Relaxed crystal structures

Li27Cr4N16 (Cm), relaxed in r2SCAN:
{"group": "Cm", "cell": {"a": 9.59, "b": 13.34, "c": 8.206, "beta": 122.99}, "sites": [["Li", "2a", 0, 0, 0], ["Li", "2a", 0.0024, 0, 0.5059], ["Li", "2a", 0.3079, 0, 0.0628], ["Li", "2a", 0.5047, 0, 0.5018], ["Li", "2a", 0.5453, 0, 0.0093], ["Li", "4b", 0.067, 0.2491, 0.5661], ["Li", "4b", 0.1305, 0.1249, 0.2552], ["Li", "4b", 0.1305, 0.379, 0.2662], ["Li", "4b", 0.1338, 0.1104, 0.7692], ["Li", "4b", 0.1409, 0.3908, 0.7756], ["Li", "4b", 0.2618, 0.2466, 0.0037], ["Li", "4b", 0.2664, 0.2514, 0.4971], ["Li", "4b", 0.3725, 0.3826, 0.2461], ["Li", "4b", 0.3775, 0.125, 0.7525], ["Li", "4b", 0.3827, 0.3698, 0.7571], ["Li", "4b", 0.392, 0.1359, 0.2842], ["Cr", "2a", 0.2555, 0, 0.5062], ["Cr", "2a", 0.7602, 0, 0.5202], ["Cr", "4b", 0.0149, 0.2549, 0.0106], ["N", "2a", 0.2633, 0, 0.2874], ["N", "2a", 0.4628, 0, 0.7121], ["N", "2a", 0.7607, 0, 0.2981], ["N", "2a", 0.9779, 0, 0.7362], ["N", "4b", 0.019, 0.253, 0.7965], ["N", "4b", 0.1486, 0.1119, 0.5121], ["N", "4b", 0.1488, 0.382, 0.5219], ["N", "4b", 0.218, 0.253, 0.215], ["N", "4b", 0.4077, 0.1372, 0.0147], ["N", "4b", 0.4113, 0.3504, 0.0132]]}

Li27Cr4N16 (I-43m), relaxed in PBEsol:
{"group": "I-43m", "cell": {"a": 9.515}, "sites": [["Cr", "8c", 0.2555, 0.2555, 0.2555], ["N", "8c", 0.1489, 0.1489, 0.1489], ["N", "24g", 0.364, 0.364, 0.143], ["Li", "6b", 0, 0.5, 0.5], ["Li", "12d", 0.25, 0.5, 0], ["Li", "12e", 0.2303, 0, 0], ["Li", "24g", 0.2525, 0.2525, 0.0055]]}

Li14MgNi3N6 (P31m), relaxed in r2SCAN:
{"group": "P31m", "cell": {"a": 6.379, "c": 7.423}, "sites": [["Ni", "3c", 0.3338, 0, 0.5], ["N", "3c", 0.3244, 0, 0.2505], ["N", "3c", 0.3356, 0, 0.7421], ["Li", "3c", 0.3241, 0, -0.0059], ["Mg", "1a", 0, 0, 0.3177], ["Li", "2b", "1/3", "2/3", 0.3305], ["Li", "3c", 0.641, 0, 0.2233], ["Li", "1a", 0, 0, 0.7416], ["Li", "2b", "1/3", "2/3", 0.7532], ["Li", "3c", 0.6658, 0, 0.6862]]}

Li5NiN2 (P-3m1), relaxed in PBEsol:
{"group": "P-3m1", "cell": {"a": 3.664, "c": 7.349}, "sites": [["Li", "1a", 0, 0, 0], ["Ni", "1b", 0, 0, 0.5], ["N", "2c", 0, 0, 0.2569], ["Li", "2d", "1/3", "2/3", 0.3191], ["Li", "2d", "1/3", "2/3", 0.7551]]}

NaLi6Ni2N3 (P-3m1), relaxed in r2SCAN:
{"group": "P-3m1", "cell": {"a": 3.705, "c": 11.667}, "sites": [["Na", "1a", 0, 0, 0], ["N", "2c", 0, 0, 0.1959], ["Ni", "2c", 0, 0, 0.3494], ["N", "1b", 0, 0, 0.5], ["Li", "2d", "1/3", "2/3", 0.5345], ["Li", "2d", "1/3", "2/3", 0.2304], ["Li", "2d", "1/3", "2/3", 0.8012]]}

KLi6Ni2N3 (P-3m1), relaxed in r2SCAN:
{"group": "P-3m1", "cell": {"a": 3.725, "c": 12.453}, "sites": [["K", "1a", 0, 0, 0], ["N", "2c", 0, 0, 0.2153], ["Ni", "2c", 0, 0, 0.3584], ["N", "1b", 0, 0, 0.5], ["Li", "2d", "1/3", "2/3", 0.5321], ["Li", "2d", "1/3", "2/3", 0.2475], ["Li", "2d", "1/3", "2/3", 0.7811]]}

RbLi6Ni2N3 (R-3m), relaxed in r2SCAN:
{"group": "R-3m", "cell": {"a": 3.721, "c": 35.866}, "sites": [["Rb", "3a", 0, 0, 0], ["N", "3b", 0, 0, 0.5], ["Ni", "6c", 0, 0, 0.451], ["N", "6c", 0, 0, 0.4007], ["Li", "6c", 0, 0, 0.0839], ["Li", "6c", 0, 0, 0.1776], ["Li", "6c", 0, 0, 0.263]]}

NaLi12Ni4CuN6 (P-3m1), relaxed in r2SCAN:
{"group": "P-3m1", "cell": {"a": 3.711, "c": 22.329}, "sites": [["Na", "1a", 0, 0, 0], ["Cu", "1b", 0, 0, 0.5], ["N", "2c", 0, 0, 0.1024], ["Ni", "2c", 0, 0, 0.1825], ["N", "2c", 0, 0, 0.2612], ["Ni", "2c", 0, 0, 0.3394], ["N", "2c", 0, 0, 0.419], ["Li", "2d", "1/3", "2/3", 0.1204], ["Li", "2d", "1/3", "2/3", 0.2796], ["Li", "2d", "1/3", "2/3", 0.4314], ["Li", "2d", "1/3", "2/3", 0.6009], ["Li", "2d", "1/3", "2/3", 0.7569], ["Li", "2d", "1/3", "2/3", 0.896]]}

Li6Ni2CuN3 (C2/m), relaxed in r2SCAN:
{"group": "C2/m", "cell": {"a": 9.586, "b": 3.715, "c": 10.663, "beta": 137.87}, "sites": [["Cu", "2a", 0, 0, 0], ["N", "2c", 0, 0, 0.5], ["N", "4i", -0.0018, 0, 0.1683], ["Ni", "4i", -0.0049, 0, 0.3325], ["Li", "4i", 0.335, 0, 0.4323], ["Li", "4i", 0.3334, 0, 0.7492], ["Li", "4i", 0.3316, 0, 0.0916]]}
